Relaxed structures from a DFT study of gaseous Ru(allyl)I; name: (allyl)iodoruthenium

They can include metastable forms and fragments. An ion may have rearranged or come apart. Learned potentials proposed many of the starting structures.

The neutral form of Ru(allyl)I (3 C, 5 H, 1 I and 1 Ru atoms, triplet), relaxed in ωB97X-D3(BJ):
10
pbc="F F F"
Ru -0.531 -1.131 -0.099
C -0.407 0.615 1.074
C -0.112 0.921 -0.277
C 0.934 0.167 -0.867
H 0.404 0.434 1.776
H -1.321 1.002 1.513
H -0.814 1.478 -0.891
H 1.838 -0.039 -0.298
H 1.065 0.204 -1.944
I -1.057 -3.651 0.014

The cation of Ru(allyl)I (3 C, 5 H, 1 I and 1 Ru atoms, charge +1, doublet), relaxed in ωB97X-D3(BJ):
10
pbc="F F F"
Ru 0.249 -1.315 0.472
C -0.375 0.556 1.108
C -0.241 0.584 -0.302
C 0.991 0.122 -0.825
H 0.475 0.839 1.736
H -1.351 0.679 1.564
H -1.118 0.65 -0.937
H 1.924 0.378 -0.313
H 1.086 -0.095 -1.883
I -1.641 -2.398 -0.619

The anion of Ru(allyl)I (3 C, 5 H, 1 I and 1 Ru atoms, charge -1, doublet), relaxed in ωB97X-D3(BJ):
10
pbc="F F F"
Ru -0.457 -1.149 -0.069
C -0.42 0.589 1.083
C -0.15 0.857 -0.297
C 0.969 0.156 -0.85
H 0.412 0.561 1.791
H -1.339 0.982 1.516
H -0.859 1.393 -0.927
H 1.897 0.099 -0.274
H 1.134 0.211 -1.925
I -1.186 -3.701 -0.048
